Relaxed structures from a DFT study of these cases:
- a single Rh adatom on Mo(110)
- a 2-atom Rh cluster on Mo(110)
- a 3-atom Rh cluster on Mo(110)
- a 4-atom Rh cluster on Mo(110)
- a 5-atom Rh cluster on Mo(110)
- a 6-atom Rh cluster on Mo(110)

They can include metastable forms and reference structures, such as a clean host or a free molecule. Learned potentials proposed many of the starting structures, and made any amorphous part.

A slab (Mo96Rh5), relaxed in r2SCAN+rVV10 with the first 48 atoms held:
101
Lattice="10.8887 -7.6995 0 7.2591 10.266 0 0 0 25.2" pbc="T T F"
Mo 7.259 -5.133 2
Mo 9.981 -5.133 2
Mo 3.63 -2.566 2
Mo 6.352 -2.566 2
Mo 9.074 -2.566 2
Mo 11.796 -2.566 2
Mo 0 0 2
Mo 2.722 0 2
Mo 5.444 0 2
Mo 8.166 0 2
Mo 10.889 0 2
Mo 13.611 0 2
Mo 1.815 2.566 2
Mo 4.537 2.566 2
Mo 7.259 2.566 2
Mo 9.981 2.566 2
Mo 12.704 2.566 2
Mo 15.426 2.566 2
Mo 3.63 5.133 2
Mo 6.352 5.133 2
Mo 9.074 5.133 2
Mo 11.796 5.133 2
Mo 5.444 7.7 2
Mo 8.166 7.7 2
Mo 9.074 -6.416 4.223
Mo 5.444 -3.85 4.223
Mo 8.166 -3.85 4.223
Mo 10.889 -3.85 4.223
Mo 1.815 -1.283 4.223
Mo 4.537 -1.283 4.223
Mo 7.259 -1.283 4.223
Mo 9.981 -1.283 4.223
Mo 12.704 -1.283 4.223
Mo 0.907 1.283 4.223
Mo 3.63 1.283 4.223
Mo 6.352 1.283 4.223
Mo 9.074 1.283 4.223
Mo 11.796 1.283 4.223
Mo 14.518 1.283 4.223
Mo 2.722 3.85 4.223
Mo 5.444 3.85 4.223
Mo 8.166 3.85 4.223
Mo 10.889 3.85 4.223
Mo 13.611 3.85 4.223
Mo 4.537 6.416 4.223
Mo 7.259 6.416 4.223
Mo 9.981 6.416 4.223
Mo 6.352 8.983 4.223
Mo 9.968 -5.123 6.444
Mo 6.352 -2.566 6.441
Mo 9.069 -2.56 6.448
Mo 11.784 -2.582 6.431
Mo 0.011 0.016 6.427
Mo 2.736 -0.01 6.444
Mo 5.452 -0.002 6.448
Mo 1.804 2.551 6.427
Mo 4.527 2.55 6.431
Mo 15.436 2.583 6.431
Mo 3.616 5.114 6.447
Mo 14.511 5.135 6.448
Mo 5.458 7.719 6.446
Mo 8.178 7.715 6.431
Mo 10.893 7.693 6.448
Mo 8.174 0.01 6.457
Mo 10.904 -0.005 6.466
Mo 13.616 -0.004 6.483
Mo 7.25 2.579 6.466
Mo 9.981 2.567 6.485
Mo 12.713 2.554 6.466
Mo 6.347 5.137 6.483
Mo 9.059 5.138 6.466
Mo 11.789 5.123 6.457
Mo 0.907 1.283 8.541
Mo 9.058 -6.384 8.58
Mo 8.15 -3.838 8.585
Mo 10.852 -3.846 8.58
Mo 1.851 -1.288 8.58
Mo 4.553 -1.295 8.585
Mo 7.264 -1.277 8.573
Mo 9.982 -1.28 8.594
Mo 3.646 1.251 8.58
Mo 6.355 1.285 8.593
Mo 9.086 1.301 8.585
Mo 2.641 3.735 8.585
Mo 10.876 3.832 8.585
Mo 13.607 3.848 8.593
Mo 9.98 6.412 8.593
Mo 12.699 6.41 8.573
Mo 6.433 9.097 8.585
Mo 12.639 -1.355 8.679
Mo 11.88 1.223 8.683
Mo 14.564 1.368 8.678
Mo 5.398 3.765 8.679
Mo 8.082 3.909 8.683
Mo 4.537 6.416 8.711
Mo 7.324 6.488 8.678
Rh 13.804 -0.137 10.504
Rh 3.491 4.937 10.471
Rh 6.158 5.27 10.504
Rh 5.583 7.896 10.471
Rh 4.537 6.416 12.235

A slab (Mo96Rh5), relaxed in RPBE with the first 48 atoms held:
101
Lattice="10.9981 -7.7769 0 7.3321 10.3691 0 0 0 25.4533" pbc="T T F"
Mo 7.332 -5.185 2.02
Mo 10.081 -5.185 2.02
Mo 3.667 -2.592 2.02
Mo 6.416 -2.592 2.02
Mo 9.165 -2.592 2.02
Mo 11.915 -2.592 2.02
Mo 0 0 2.02
Mo 2.749 0 2.02
Mo 5.499 0 2.02
Mo 8.248 0 2.02
Mo 10.998 0 2.02
Mo 13.748 0 2.02
Mo 1.833 2.592 2.02
Mo 4.583 2.592 2.02
Mo 7.332 2.592 2.02
Mo 10.081 2.592 2.02
Mo 12.832 2.592 2.02
Mo 15.581 2.592 2.02
Mo 3.667 5.185 2.02
Mo 6.416 5.185 2.02
Mo 9.165 5.185 2.02
Mo 11.915 5.185 2.02
Mo 5.499 7.777 2.02
Mo 8.248 7.777 2.02
Mo 9.165 -6.481 4.265
Mo 5.499 -3.889 4.265
Mo 8.248 -3.889 4.265
Mo 10.998 -3.889 4.265
Mo 1.833 -1.296 4.265
Mo 4.583 -1.296 4.265
Mo 7.332 -1.296 4.265
Mo 10.081 -1.296 4.265
Mo 12.832 -1.296 4.265
Mo 0.916 1.296 4.265
Mo 3.667 1.296 4.265
Mo 6.416 1.296 4.265
Mo 9.165 1.296 4.265
Mo 11.915 1.296 4.265
Mo 14.664 1.296 4.265
Mo 2.749 3.889 4.265
Mo 5.499 3.889 4.265
Mo 8.248 3.889 4.265
Mo 10.998 3.889 4.265
Mo 13.748 3.889 4.265
Mo 4.583 6.48 4.265
Mo 7.332 6.48 4.265
Mo 10.081 6.48 4.265
Mo 6.416 9.073 4.265
Mo 10.081 -5.184 6.51
Mo 12.834 -5.177 6.516
Mo 6.383 -2.616 6.483
Mo 9.132 -2.608 6.484
Mo 11.877 -2.597 6.491
Mo 14.627 -2.6 6.502
Mo 0.033 0.015 6.484
Mo 2.782 0.024 6.483
Mo 5.521 -0.003 6.519
Mo 8.259 -0.003 6.537
Mo 4.596 2.591 6.525
Mo 7.353 2.588 6.533
Mo 10.114 2.605 6.506
Mo 12.869 2.6 6.502
Mo 15.618 2.596 6.491
Mo 6.383 5.172 6.506
Mo 9.144 5.189 6.533
Mo 11.902 5.186 6.525
Mo 14.661 5.177 6.516
Mo 8.238 7.78 6.537
Mo 10.976 7.78 6.519
Mo 11.002 0.003 6.556
Mo 13.748 0 6.559
Mo 5.495 7.773 6.556
Mo 9.212 -6.492 8.647
Mo 8.217 -3.904 8.642
Mo 10.951 -3.877 8.647
Mo 13.714 -3.875 8.646
Mo 0.948 1.312 8.642
Mo 3.707 1.296 8.646
Mo 13.781 3.875 8.646
Mo 12.789 6.48 8.646
Mo 7.254 -1.382 8.704
Mo 9.963 -1.375 8.747
Mo 4.582 -1.296 8.68
Mo 1.91 -1.211 8.704
Mo 6.48 1.286 8.731
Mo 5.491 3.88 8.654
Mo 8.248 3.888 8.674
Mo 11.006 3.897 8.654
Mo 10.017 6.49 8.732
Mo 6.533 9.152 8.747
Mo 12.682 -1.355 8.767
Mo 15.455 -1.372 8.765
Mo 9.27 1.346 8.765
Mo 12.04 1.371 8.765
Mo 14.814 1.355 8.767
Mo 7.228 6.431 8.765
Rh 8.103 -0.031 10.563
Rh 10.938 0.039 10.571
Rh 13.748 0 10.57
Rh 5.562 7.735 10.57
Rh 8.396 7.807 10.564

A slab (Mo96Rh5), relaxed in PBEsol with the first 48 atoms held:
101
Lattice="10.8412 -7.6659 0 7.2275 10.2212 0 0 0 25.0901" pbc="T T F"
Mo 7.227 -5.111 1.991
Mo 9.938 -5.111 1.991
Mo 3.614 -2.555 1.991
Mo 6.324 -2.555 1.991
Mo 9.034 -2.555 1.991
Mo 11.745 -2.555 1.991
Mo 0 0 1.991
Mo 2.71 0 1.991
Mo 5.42 0 1.991
Mo 8.13 0 1.991
Mo 10.841 0 1.991
Mo 13.552 0 1.991
Mo 1.807 2.555 1.991
Mo 4.517 2.555 1.991
Mo 7.227 2.555 1.991
Mo 9.937 2.555 1.991
Mo 12.649 2.555 1.991
Mo 15.359 2.555 1.991
Mo 3.614 5.111 1.991
Mo 6.324 5.111 1.991
Mo 9.035 5.111 1.991
Mo 11.745 5.111 1.991
Mo 5.42 7.666 1.991
Mo 8.13 7.666 1.991
Mo 9.034 -6.388 4.205
Mo 5.42 -3.833 4.205
Mo 8.13 -3.833 4.205
Mo 10.841 -3.833 4.205
Mo 1.807 -1.277 4.205
Mo 4.517 -1.277 4.205
Mo 7.227 -1.278 4.205
Mo 9.938 -1.278 4.205
Mo 12.649 -1.277 4.205
Mo 0.903 1.277 4.205
Mo 3.614 1.277 4.205
Mo 6.324 1.277 4.205
Mo 9.034 1.277 4.205
Mo 11.745 1.277 4.205
Mo 14.455 1.277 4.205
Mo 2.71 3.833 4.205
Mo 5.42 3.833 4.205
Mo 8.13 3.833 4.205
Mo 10.841 3.833 4.205
Mo 13.552 3.833 4.205
Mo 4.517 6.388 4.205
Mo 7.227 6.388 4.205
Mo 9.938 6.388 4.205
Mo 6.324 8.944 4.205
Mo 9.938 -5.111 6.414
Mo 6.293 -2.577 6.389
Mo 9.003 -2.57 6.389
Mo 11.71 -2.56 6.396
Mo 14.42 -2.564 6.406
Mo 0.031 0.015 6.389
Mo 2.741 0.021 6.389
Mo 5.441 -0.003 6.421
Mo 8.141 -0.003 6.438
Mo 1.81 2.562 6.42
Mo 4.53 2.553 6.429
Mo 7.248 2.551 6.436
Mo 9.968 2.569 6.41
Mo 12.683 2.564 6.406
Mo 15.393 2.56 6.396
Mo 6.294 5.097 6.41
Mo 9.014 5.115 6.436
Mo 11.731 5.113 6.429
Mo 14.451 5.104 6.42
Mo 8.121 7.669 6.438
Mo 10.821 7.668 6.421
Mo 10.845 0.004 6.454
Mo 13.552 0 6.458
Mo 16.258 -0.004 6.454
Mo 9.076 -6.394 8.529
Mo 8.104 -3.854 8.524
Mo 10.799 -3.827 8.529
Mo 13.52 -3.826 8.53
Mo 0.931 1.298 8.524
Mo 3.657 1.279 8.525
Mo 5.415 3.816 8.536
Mo 13.583 3.826 8.53
Mo 10.847 3.85 8.536
Mo 12.605 6.387 8.526
Mo 7.136 -1.369 8.577
Mo 9.804 -1.357 8.613
Mo 15.217 -1.36 8.63
Mo 4.517 -1.278 8.563
Mo 12.485 -1.34 8.635
Mo 1.898 -1.186 8.577
Mo 6.4 1.257 8.61
Mo 9.15 1.337 8.63
Mo 14.618 1.34 8.635
Mo 11.886 1.36 8.63
Mo 8.131 3.833 8.559
Mo 7.112 6.329 8.63
Mo 9.862 6.409 8.61
Mo 6.458 9.023 8.613
Rh 8.05 -0.049 10.382
Rh 10.805 0.035 10.39
Rh 13.552 0 10.393
Rh 5.457 7.631 10.39
Rh 8.212 7.715 10.382

A slab (Mo96Rh5), relaxed in RPBE with the first 48 atoms held:
101
Lattice="10.9981 -7.7769 0 7.3321 10.3691 0 0 0 25.4533" pbc="T T F"
Mo 7.332 -5.185 2.02
Mo 10.081 -5.185 2.02
Mo 3.667 -2.592 2.02
Mo 6.416 -2.592 2.02
Mo 9.165 -2.592 2.02
Mo 11.915 -2.592 2.02
Mo 0 0 2.02
Mo 2.749 0 2.02
Mo 5.499 0 2.02
Mo 8.248 0 2.02
Mo 10.998 0 2.02
Mo 13.748 0 2.02
Mo 1.833 2.592 2.02
Mo 4.583 2.592 2.02
Mo 7.332 2.592 2.02
Mo 10.081 2.592 2.02
Mo 12.832 2.592 2.02
Mo 15.581 2.592 2.02
Mo 3.667 5.185 2.02
Mo 6.416 5.185 2.02
Mo 9.165 5.185 2.02
Mo 11.915 5.185 2.02
Mo 5.499 7.777 2.02
Mo 8.248 7.777 2.02
Mo 9.165 -6.481 4.265
Mo 5.499 -3.889 4.265
Mo 8.248 -3.889 4.265
Mo 10.998 -3.889 4.265
Mo 1.833 -1.296 4.265
Mo 4.583 -1.296 4.265
Mo 7.332 -1.296 4.265
Mo 10.081 -1.296 4.265
Mo 12.832 -1.296 4.265
Mo 0.916 1.296 4.265
Mo 3.667 1.296 4.265
Mo 6.416 1.296 4.265
Mo 9.165 1.296 4.265
Mo 11.915 1.296 4.265
Mo 14.664 1.296 4.265
Mo 2.749 3.889 4.265
Mo 5.499 3.889 4.265
Mo 8.248 3.889 4.265
Mo 10.998 3.889 4.265
Mo 13.748 3.889 4.265
Mo 4.583 6.48 4.265
Mo 7.332 6.48 4.265
Mo 10.081 6.48 4.265
Mo 6.416 9.073 4.265
Mo 10.068 -5.175 6.508
Mo 6.415 -2.592 6.506
Mo 9.161 -2.585 6.512
Mo 11.904 -2.608 6.495
Mo 0.011 0.016 6.489
Mo 2.763 -0.01 6.508
Mo 5.507 -0.001 6.513
Mo 8.257 0.011 6.523
Mo 11.015 -0.005 6.532
Mo 1.822 2.576 6.489
Mo 4.571 2.577 6.495
Mo 7.322 2.607 6.532
Mo 12.841 2.578 6.532
Mo 15.592 2.608 6.495
Mo 3.652 5.165 6.515
Mo 9.148 5.189 6.532
Mo 11.907 5.173 6.523
Mo 14.656 5.186 6.513
Mo 5.513 7.796 6.514
Mo 8.26 7.793 6.495
Mo 11.002 7.77 6.513
Mo 13.754 -0.005 6.552
Mo 10.082 2.592 6.55
Mo 6.409 5.189 6.552
Mo 0.916 1.296 8.615
Mo 9.15 -6.448 8.655
Mo 8.232 -3.877 8.662
Mo 10.962 -3.886 8.655
Mo 1.869 -1.299 8.655
Mo 4.599 -1.308 8.662
Mo 7.337 -1.289 8.652
Mo 10.083 -1.294 8.67
Mo 3.681 1.263 8.655
Mo 6.418 1.299 8.67
Mo 9.178 1.314 8.662
Mo 2.667 3.772 8.667
Mo 10.985 3.871 8.662
Mo 13.746 3.886 8.67
Mo 10.08 6.478 8.67
Mo 12.826 6.474 8.652
Mo 6.497 9.189 8.667
Mo 12.767 -1.372 8.764
Mo 12.001 1.235 8.762
Mo 14.714 1.381 8.764
Mo 5.449 3.803 8.764
Mo 8.162 3.95 8.762
Mo 4.582 6.481 8.813
Mo 7.396 6.556 8.764
Rh 13.931 -0.13 10.623
Rh 3.52 4.979 10.594
Rh 6.232 5.314 10.623
Rh 5.644 7.983 10.594
Rh 4.582 6.481 12.401

A slab (Mo96Rh5), relaxed in PBEsol with the first 48 atoms held:
101
Lattice="10.8412 -7.6659 0 7.2275 10.2212 0 0 0 25.0901" pbc="T T F"
Mo 7.227 -5.111 1.991
Mo 9.938 -5.111 1.991
Mo 3.614 -2.555 1.991
Mo 6.324 -2.555 1.991
Mo 9.034 -2.555 1.991
Mo 11.745 -2.555 1.991
Mo 0 0 1.991
Mo 2.71 0 1.991
Mo 5.42 0 1.991
Mo 8.13 0 1.991
Mo 10.841 0 1.991
Mo 13.552 0 1.991
Mo 1.807 2.555 1.991
Mo 4.517 2.555 1.991
Mo 7.227 2.555 1.991
Mo 9.937 2.555 1.991
Mo 12.649 2.555 1.991
Mo 15.359 2.555 1.991
Mo 3.614 5.111 1.991
Mo 6.324 5.111 1.991
Mo 9.035 5.111 1.991
Mo 11.745 5.111 1.991
Mo 5.42 7.666 1.991
Mo 8.13 7.666 1.991
Mo 9.034 -6.388 4.205
Mo 5.42 -3.833 4.205
Mo 8.13 -3.833 4.205
Mo 10.841 -3.833 4.205
Mo 1.807 -1.277 4.205
Mo 4.517 -1.277 4.205
Mo 7.227 -1.278 4.205
Mo 9.938 -1.278 4.205
Mo 12.649 -1.277 4.205
Mo 0.903 1.277 4.205
Mo 3.614 1.277 4.205
Mo 6.324 1.277 4.205
Mo 9.034 1.277 4.205
Mo 11.745 1.277 4.205
Mo 14.455 1.277 4.205
Mo 2.71 3.833 4.205
Mo 5.42 3.833 4.205
Mo 8.13 3.833 4.205
Mo 10.841 3.833 4.205
Mo 13.552 3.833 4.205
Mo 4.517 6.388 4.205
Mo 7.227 6.388 4.205
Mo 9.938 6.388 4.205
Mo 6.324 8.944 4.205
Mo 9.924 -5.101 6.413
Mo 6.324 -2.555 6.409
Mo 11.734 -2.569 6.398
Mo 9.031 -2.547 6.415
Mo 0.01 0.014 6.393
Mo 2.724 -0.01 6.413
Mo 5.43 0 6.416
Mo 8.14 0.012 6.425
Mo 10.858 -0.003 6.438
Mo 1.797 2.541 6.393
Mo 4.508 2.541 6.398
Mo 12.656 2.54 6.438
Mo 7.219 2.57 6.438
Mo 15.367 2.57 6.398
Mo 3.6 5.091 6.417
Mo 9.017 5.113 6.438
Mo 11.736 5.098 6.424
Mo 14.446 5.11 6.415
Mo 5.434 7.685 6.417
Mo 8.142 7.68 6.398
Mo 10.844 7.657 6.415
Mo 13.558 -0.004 6.458
Mo 9.938 2.555 6.453
Mo 6.318 5.115 6.458
Mo 9.02 -6.348 8.536
Mo 8.114 -3.821 8.539
Mo 10.799 -3.833 8.536
Mo 1.849 -1.278 8.536
Mo 4.535 -1.29 8.539
Mo 7.234 -1.269 8.53
Mo 9.934 -1.276 8.549
Mo 3.628 1.238 8.536
Mo 0.904 1.278 8.495
Mo 6.327 1.275 8.549
Mo 9.047 1.296 8.541
Mo 2.622 3.708 8.539
Mo 10.828 3.815 8.541
Mo 13.548 3.836 8.549
Mo 9.942 6.386 8.549
Mo 12.642 6.38 8.529
Mo 6.413 9.069 8.539
Mo 12.58 -1.369 8.634
Mo 11.836 1.213 8.642
Mo 14.519 1.373 8.635
Mo 5.357 3.738 8.634
Mo 8.039 3.898 8.642
Mo 7.296 6.481 8.635
Mo 4.517 6.388 8.671
Rh 13.744 -0.136 10.446
Rh 3.477 4.917 10.424
Rh 6.132 5.247 10.445
Rh 5.557 7.86 10.423
Rh 4.517 6.388 12.178

A slab (Mo96Rh6), relaxed in r2SCAN+rVV10 with the first 48 atoms held:
102
Lattice="10.8887 -7.6995 0 7.2591 10.266 0 0 0 25.2" pbc="T T F"
Mo 7.259 -5.133 2
Mo 9.981 -5.133 2
Mo 3.63 -2.566 2
Mo 6.352 -2.566 2
Mo 9.074 -2.566 2
Mo 11.796 -2.566 2
Mo 0 0 2
Mo 2.722 0 2
Mo 5.444 0 2
Mo 8.166 0 2
Mo 10.889 0 2
Mo 13.611 0 2
Mo 1.815 2.566 2
Mo 4.537 2.566 2
Mo 7.259 2.566 2
Mo 9.981 2.566 2
Mo 12.704 2.566 2
Mo 15.426 2.566 2
Mo 3.63 5.133 2
Mo 6.352 5.133 2
Mo 9.074 5.133 2
Mo 11.796 5.133 2
Mo 5.444 7.7 2
Mo 8.166 7.7 2
Mo 9.074 -6.416 4.223
Mo 5.444 -3.85 4.223
Mo 8.166 -3.85 4.223
Mo 10.889 -3.85 4.223
Mo 1.815 -1.283 4.223
Mo 4.537 -1.283 4.223
Mo 7.259 -1.283 4.223
Mo 9.981 -1.283 4.223
Mo 12.704 -1.283 4.223
Mo 0.907 1.283 4.223
Mo 3.63 1.283 4.223
Mo 6.352 1.283 4.223
Mo 9.074 1.283 4.223
Mo 11.796 1.283 4.223
Mo 14.518 1.283 4.223
Mo 2.722 3.85 4.223
Mo 5.444 3.85 4.223
Mo 8.166 3.85 4.223
Mo 10.889 3.85 4.223
Mo 13.611 3.85 4.223
Mo 4.537 6.416 4.223
Mo 7.259 6.416 4.223
Mo 9.981 6.416 4.223
Mo 6.352 8.983 4.223
Mo 7.289 -5.123 6.439
Mo 10.014 -5.117 6.438
Mo 6.322 -2.577 6.439
Mo 10.854 -0.016 6.426
Mo 13.576 -0.018 6.425
Mo 16.298 -0.008 6.424
Mo 1.852 2.573 6.437
Mo 4.572 2.575 6.425
Mo 7.295 2.585 6.425
Mo 10.016 2.582 6.426
Mo 8.13 7.694 6.437
Mo 10.856 7.684 6.439
Mo 10.889 -7.696 6.486
Mo 9.056 -2.561 6.464
Mo 11.786 -2.567 6.458
Mo 2.722 -0.003 6.486
Mo 5.435 0 6.48
Mo 8.151 0.001 6.467
Mo 12.72 2.565 6.466
Mo 15.435 2.566 6.479
Mo 3.629 5.13 6.453
Mo 6.352 5.136 6.453
Mo 9.084 5.133 6.458
Mo 11.814 5.127 6.464
Mo 8.172 -3.841 8.584
Mo 10.901 -3.838 8.58
Mo 9.91 -1.268 8.645
Mo 12.658 -1.301 8.567
Mo 15.386 -1.279 8.573
Mo 11.733 1.211 8.627
Mo 9.136 1.356 8.627
Mo 2.767 3.833 8.573
Mo 5.485 3.846 8.573
Mo 10.961 3.834 8.644
Mo 8.212 3.867 8.567
Mo 7.215 6.433 8.573
Mo 9.97 6.405 8.579
Mo 12.699 6.407 8.585
Mo 9.198 -6.341 8.669
Mo 4.413 -1.357 8.67
Mo 7.155 -1.339 8.671
Mo 14.418 1.19 8.656
Mo 17.103 1.227 8.681
Mo 1.046 1.348 8.676
Mo 3.766 1.341 8.681
Mo 6.451 1.375 8.656
Mo 13.716 3.906 8.671
Mo 8.935 8.919 8.677
Rh 5.503 -0.038 10.448
Rh 8.267 0.024 10.449
Rh 12.603 2.543 10.449
Rh 15.367 2.604 10.447
Rh 10.866 -7.675 10.456
Rh 2.746 -0.023 10.457

A slab (Mo96Rh6), relaxed in r2SCAN+rVV10 with the first 48 atoms held:
102
Lattice="10.8887 -7.6995 0 7.2591 10.266 0 0 0 25.2" pbc="T T F"
Mo 7.259 -5.133 2
Mo 9.981 -5.133 2
Mo 3.63 -2.566 2
Mo 6.352 -2.566 2
Mo 9.074 -2.566 2
Mo 11.796 -2.566 2
Mo 0 0 2
Mo 2.722 0 2
Mo 5.444 0 2
Mo 8.166 0 2
Mo 10.889 0 2
Mo 13.611 0 2
Mo 1.815 2.566 2
Mo 4.537 2.566 2
Mo 7.259 2.566 2
Mo 9.981 2.566 2
Mo 12.704 2.566 2
Mo 15.426 2.566 2
Mo 3.63 5.133 2
Mo 6.352 5.133 2
Mo 9.074 5.133 2
Mo 11.796 5.133 2
Mo 5.444 7.7 2
Mo 8.166 7.7 2
Mo 9.074 -6.416 4.223
Mo 5.444 -3.85 4.223
Mo 8.166 -3.85 4.223
Mo 10.889 -3.85 4.223
Mo 1.815 -1.283 4.223
Mo 4.537 -1.283 4.223
Mo 7.259 -1.283 4.223
Mo 9.981 -1.283 4.223
Mo 12.704 -1.283 4.223
Mo 0.907 1.283 4.223
Mo 3.63 1.283 4.223
Mo 6.352 1.283 4.223
Mo 9.074 1.283 4.223
Mo 11.796 1.283 4.223
Mo 14.518 1.283 4.223
Mo 2.722 3.85 4.223
Mo 5.444 3.85 4.223
Mo 8.166 3.85 4.223
Mo 10.889 3.85 4.223
Mo 13.611 3.85 4.223
Mo 4.537 6.416 4.223
Mo 7.259 6.416 4.223
Mo 9.981 6.416 4.223
Mo 6.352 8.983 4.223
Mo 9.989 -5.156 6.437
Mo 7.27 -5.122 6.432
Mo 3.629 -2.563 6.447
Mo 9.071 -2.594 6.436
Mo 11.793 -2.592 6.437
Mo 2.722 0 6.445
Mo 8.155 -0.016 6.429
Mo 10.868 -0.012 6.443
Mo 13.613 0.022 6.448
Mo 15.428 2.581 6.442
Mo 11.808 5.152 6.432
Mo 6.347 -2.556 6.45
Mo 5.445 0.003 6.456
Mo 16.32 0.01 6.469
Mo 1.816 2.56 6.458
Mo 4.54 2.576 6.45
Mo 7.266 2.569 6.463
Mo 9.983 2.571 6.471
Mo 12.713 2.576 6.465
Mo 3.639 5.135 6.454
Mo 6.352 5.135 6.473
Mo 9.084 5.128 6.458
Mo 8.165 7.692 6.457
Mo 7.257 10.257 6.451
Mo 9.096 -6.431 8.578
Mo 8.191 -3.854 8.551
Mo 5.435 -3.81 8.577
Mo 9.932 -1.376 8.601
Mo 1.832 -1.294 8.576
Mo 4.529 -1.271 8.592
Mo 7.266 -1.268 8.596
Mo 12.749 -1.339 8.595
Mo 0.919 1.267 8.593
Mo 3.63 1.296 8.577
Mo 6.35 1.301 8.595
Mo 17.221 1.281 8.589
Mo 2.728 3.819 8.63
Mo 5.435 3.874 8.589
Mo 10.937 3.935 8.649
Mo 13.681 3.942 8.595
Mo 7.261 6.401 8.585
Mo 9.988 6.422 8.596
Mo 10.891 -3.915 8.664
Mo 15.395 -1.234 8.656
Mo 11.702 1.203 8.743
Mo 8.983 1.254 8.675
Mo 14.515 1.311 8.712
Mo 8.219 3.845 8.677
Rh 11.541 -2.286 10.467
Rh 10.111 2.616 10.515
Rh 12.839 2.646 10.465
Rh 10.195 0.043 10.603
Rh 13.225 0.055 10.565
Rh 11.657 1.248 12.223

A slab (Mo96Rh6), relaxed in r2SCAN+rVV10 with the first 48 atoms held:
102
Lattice="10.8887 -7.6995 0 7.2591 10.266 0 0 0 25.2" pbc="T T F"
Mo 7.259 -5.133 2
Mo 9.981 -5.133 2
Mo 3.63 -2.566 2
Mo 6.352 -2.566 2
Mo 9.074 -2.566 2
Mo 11.796 -2.566 2
Mo 0 0 2
Mo 2.722 0 2
Mo 5.444 0 2
Mo 8.166 0 2
Mo 10.889 0 2
Mo 13.611 0 2
Mo 1.815 2.566 2
Mo 4.537 2.566 2
Mo 7.259 2.566 2
Mo 9.981 2.566 2
Mo 12.704 2.566 2
Mo 15.426 2.566 2
Mo 3.63 5.133 2
Mo 6.352 5.133 2
Mo 9.074 5.133 2
Mo 11.796 5.133 2
Mo 5.444 7.7 2
Mo 8.166 7.7 2
Mo 9.074 -6.416 4.223
Mo 5.444 -3.85 4.223
Mo 8.166 -3.85 4.223
Mo 10.889 -3.85 4.223
Mo 1.815 -1.283 4.223
Mo 4.537 -1.283 4.223
Mo 7.259 -1.283 4.223
Mo 9.981 -1.283 4.223
Mo 12.704 -1.283 4.223
Mo 0.907 1.283 4.223
Mo 3.63 1.283 4.223
Mo 6.352 1.283 4.223
Mo 9.074 1.283 4.223
Mo 11.796 1.283 4.223
Mo 14.518 1.283 4.223
Mo 2.722 3.85 4.223
Mo 5.444 3.85 4.223
Mo 8.166 3.85 4.223
Mo 10.889 3.85 4.223
Mo 13.611 3.85 4.223
Mo 4.537 6.416 4.223
Mo 7.259 6.416 4.223
Mo 9.981 6.416 4.223
Mo 6.352 8.983 4.223
Mo 7.268 -5.116 6.431
Mo 9.085 -2.577 6.445
Mo 11.801 -2.571 6.445
Mo 3.638 -2.547 6.446
Mo 6.358 -2.543 6.43
Mo 5.441 0.026 6.419
Mo 8.158 -0.015 6.423
Mo 10.884 -0.019 6.432
Mo 9.968 2.543 6.444
Mo 1.815 2.562 6.445
Mo 4.531 2.579 6.446
Mo 7.247 2.556 6.429
Mo 9.984 -5.141 6.454
Mo 14.521 -2.553 6.455
Mo 2.723 -0.003 6.459
Mo 13.603 0.013 6.462
Mo 12.7 2.576 6.487
Mo 15.408 2.574 6.476
Mo 6.359 5.127 6.467
Mo 9.072 5.11 6.455
Mo 11.81 5.15 6.454
Mo 5.448 7.703 6.484
Mo 8.174 7.681 6.468
Mo 7.26 10.252 6.463
Mo 7.268 -1.268 8.536
Mo 10.906 -3.863 8.588
Mo 8.191 -3.848 8.581
Mo 13.6 -3.836 8.572
Mo 5.54 -3.721 8.598
Mo 10.012 -1.317 8.584
Mo 12.71 -1.279 8.597
Mo 15.428 -1.252 8.583
Mo 4.568 -1.184 8.63
Mo 8.996 1.173 8.579
Mo 0.907 1.263 8.576
Mo 3.616 1.288 8.596
Mo 6.316 1.3 8.563
Mo 16.32 3.843 8.595
Mo 5.445 3.851 8.596
Mo 6.37 8.961 8.588
Mo 11.767 1.197 8.677
Mo 14.438 1.338 8.683
Mo 8.104 3.791 8.674
Mo 10.867 3.824 8.709
Mo 13.655 3.945 8.698
Mo 7.328 6.355 8.676
Mo 9.984 6.421 8.666
Mo 9.076 8.956 8.659
Rh 3.653 -2.412 10.47
Rh 9.864 2.332 10.48
Rh 12.521 2.694 10.529
Rh 11.901 5.282 10.489
Rh 9.236 4.941 10.554
Rh 10.887 3.809 12.261
